Relaxed structures: Fm-3m DyH2(110) on I4/mmm Ba2ZrS4(001)

4 cells of DyH2(110) on 3 of Ba2ZrS4(001), with [1-10] along [1-10]; the film is strained by +1.8% and −4.1% in the plane and −0.2% along its normal. The learned potential PET-MAD placed the film on the substrate, for up to three pairs of terminations. DFT then relaxed up to 6 Å on each side of the interface, with the rest of the substrate held and the rest of the film rigid, and the same atoms of each slab alone.

The interface (18 Ba, 28 Dy, 56 H, 36 S and 9 Zr atoms), relaxed in r2SCAN+rVV10:
147
Lattice="4.9585 4.9585 0 -9.917 4.9585 0 0 0 48" pbc="T T F"
S -4.964 4.953 6.771
S -0.006 4.953 6.771
S 4.952 4.953 6.771
Ba -2.472 2.478 7.205
Ba -7.431 7.436 7.205
Ba -2.472 7.436 7.205
S -4.952 2.476 9.345
S 0.006 2.477 9.345
Zr -9.914 4.956 9.309
S -7.437 4.956 9.344
Zr -4.955 4.956 9.309
S -2.478 4.956 9.344
Zr 0.003 4.956 9.309
S 2.48 4.956 9.344
S -4.952 7.435 9.345
Ba -2.479 2.479 11.58
Ba 2.479 2.479 11.58
Ba -2.479 7.438 11.58
S 0 0 11.923
S -4.958 4.958 11.923
S 0 4.958 11.923
S -2.479 2.479 14.646
S 2.479 2.479 14.646
S -2.479 7.438 14.646
Ba 0 0 14.989
Ba -4.958 4.958 14.989
Ba 0 4.958 14.989
S -4.958 2.479 17.226
Zr -2.479 2.479 17.226
S 0 2.479 17.226
Zr 2.479 2.479 17.226
S -7.438 4.958 17.226
S -2.479 4.958 17.226
S 2.479 4.958 17.226
S -4.958 7.438 17.226
Zr -2.479 7.438 17.226
Ba 0 0 19.462
Ba -4.958 4.958 19.462
Ba 0 4.958 19.462
S -2.479 2.479 19.805
S 2.479 2.479 19.805
S -2.479 7.438 19.805
S 0 0 22.528
S -4.958 4.958 22.528
S 0 4.958 22.528
Ba -2.479 2.479 22.871
Ba 2.479 2.479 22.871
Ba -2.479 7.438 22.871
Zr -4.958 9.915 24.894
S -4.952 2.476 25.086
S -2.478 4.949 25.087
Zr 0.037 4.918 25.052
Zr -4.982 4.981 25.052
S 0.015 2.433 25.237
S 2.523 4.944 25.228
S -7.48 4.952 25.331
S -4.952 7.48 25.349
Ba -2.615 2.608 27.114
Ba -2.257 7.213 27.101
Ba 2.451 2.51 27.398
S 0.111 4.841 27.798
S -5.026 5.014 27.819
S -0.722 0.694 28.867
H -2.796 2.777 29.88
H -2.031 6.97 29.909
H -3.764 8.702 29.899
H 1.664 3.275 29.993
H -6.449 6.43 30.023
Dy -0.546 3.087 30.16
Dy -6.562 4.204 30.193
Dy 1.846 5.488 30.159
Dy -4.223 6.54 30.191
H -4.495 4.474 30.369
H -0.187 5.12 30.41
H -1.746 1.725 31.647
Dy -4.819 9.755 31.711
H 0.454 2.039 31.777
H 2.893 4.482 31.775
H -7.628 5.122 31.817
H -5.143 7.606 31.817
H -5.767 3.264 31.916
H -1.434 3.936 31.921
H -3.286 5.742 31.915
H 1 6.372 31.921
Dy -7.319 7.297 31.857
Dy -3.583 3.561 31.956
Dy -1.151 6.087 31.962
H -0.75 0.725 33.644
H -3.973 8.907 33.632
Dy -0.475 2.941 33.702
H 1.703 3.231 33.686
Dy -6.722 4.213 33.687
H -4.518 4.495 33.73
H -0.205 5.14 33.722
Dy 1.991 5.409 33.703
H -6.433 6.409 33.697
Dy -4.238 6.699 33.687
H -2.664 2.64 33.768
H -2.062 6.995 33.763
H 0.411 2.044 35.512
H -5.787 3.283 35.512
Dy -3.601 3.575 35.513
H -1.414 3.869 35.515
H 2.89 4.523 35.512
H -7.612 5.109 35.515
H -3.308 5.763 35.512
Dy -1.122 6.055 35.513
H 1.065 6.348 35.515
Dy -7.32 7.294 35.513
H -5.133 7.588 35.515
Dy -4.84 9.774 35.513
Dy -0.502 2.956 37.331
Dy -6.7 4.196 37.331
Dy 1.977 5.435 37.331
Dy -4.221 6.675 37.331
H -0.78 0.755 37.351
H -2.706 2.682 37.35
H 1.699 3.234 37.351
H -4.499 4.474 37.351
H -0.227 5.161 37.35
H -6.425 6.401 37.35
H -2.02 6.953 37.351
H -3.945 8.88 37.35
H 0.416 2.038 39.178
H -5.782 3.277 39.178
Dy -3.602 3.578 39.227
H -1.426 3.878 39.179
H 2.895 4.517 39.178
H -7.624 5.118 39.179
H -3.303 5.757 39.178
Dy -1.123 6.057 39.227
H 1.053 6.358 39.179
Dy -7.321 7.297 39.227
H -5.145 7.597 39.179
Dy -4.842 9.776 39.227
Dy -0.499 2.959 40.844
Dy -6.697 4.199 40.844
Dy 1.981 5.438 40.844
Dy -4.218 6.678 40.844
H -0.834 0.815 41.174
H -2.647 2.631 41.183
H 1.646 3.295 41.174
H -4.553 4.534 41.174
H -0.168 5.11 41.183
H -6.366 6.35 41.183
H -2.073 7.013 41.174
H -3.887 8.829 41.183

The strained slab of Fm-3m DyH2(110) alone (28 Dy and 56 H atoms), relaxed in r2SCAN+rVV10:
84
Lattice="4.9585 4.9585 0 -9.917 4.9585 0 0 0 25.6" pbc="T T F"
H -0.827 0.797 7.223
H -2.667 2.636 7.222
H 1.652 3.276 7.223
H -4.546 4.515 7.223
H -0.188 5.116 7.222
H -6.386 6.355 7.222
H -2.067 6.995 7.223
H -3.906 8.835 7.222
Dy -0.507 2.956 7.522
Dy -6.705 4.196 7.522
Dy 1.972 5.435 7.522
Dy -4.226 6.675 7.522
Dy -3.607 3.576 9.119
Dy -1.127 6.055 9.119
Dy -7.326 7.295 9.119
Dy -4.846 9.774 9.119
H 0.423 2.025 9.158
H -5.775 3.264 9.158
H -1.439 3.887 9.158
H 2.903 4.504 9.158
H -7.637 5.127 9.158
H -3.296 5.743 9.158
H 1.041 6.366 9.158
H -5.157 7.606 9.158
H -0.782 0.75 10.979
H -2.712 2.681 10.979
Dy -0.508 2.955 10.982
H 1.697 3.23 10.979
Dy -6.706 4.195 10.982
H -4.501 4.469 10.979
H -0.233 5.16 10.979
Dy 1.972 5.434 10.982
H -6.431 6.399 10.979
Dy -4.226 6.674 10.982
H -2.022 6.949 10.979
H -3.952 8.879 10.979
H 0.405 2.042 12.8
H -5.793 3.282 12.8
Dy -3.606 3.574 12.8
H -1.419 3.867 12.802
H 2.884 4.522 12.8
H -7.618 5.107 12.802
H -3.314 5.761 12.8
Dy -1.127 6.053 12.8
H 1.06 6.347 12.802
Dy -7.325 7.293 12.8
H -5.138 7.586 12.802
Dy -4.846 9.772 12.8
H -0.786 0.754 14.639
H -2.711 2.68 14.638
Dy -0.507 2.954 14.619
H 1.693 3.233 14.639
Dy -6.705 4.194 14.619
H -4.505 4.473 14.639
H -0.232 5.16 14.638
Dy 1.972 5.434 14.619
H -6.43 6.399 14.638
Dy -4.226 6.673 14.619
H -2.025 6.952 14.639
H -3.951 8.879 14.638
H 0.41 2.036 16.465
H -5.788 3.276 16.465
Dy -3.608 3.576 16.514
H -1.432 3.877 16.467
H 2.89 4.516 16.465
H -7.63 5.117 16.467
H -3.308 5.755 16.465
Dy -1.128 6.056 16.514
H 1.048 6.356 16.467
Dy -7.326 7.295 16.514
H -5.15 7.596 16.467
Dy -4.847 9.774 16.514
Dy -0.504 2.957 18.131
Dy -6.702 4.197 18.131
Dy 1.975 5.437 18.131
Dy -4.223 6.676 18.131
H -0.839 0.814 18.461
H -2.653 2.63 18.471
H 1.64 3.293 18.461
H -4.558 4.533 18.461
H -0.174 5.109 18.471
H -6.372 6.348 18.471
H -2.079 7.012 18.461
H -3.893 8.828 18.471
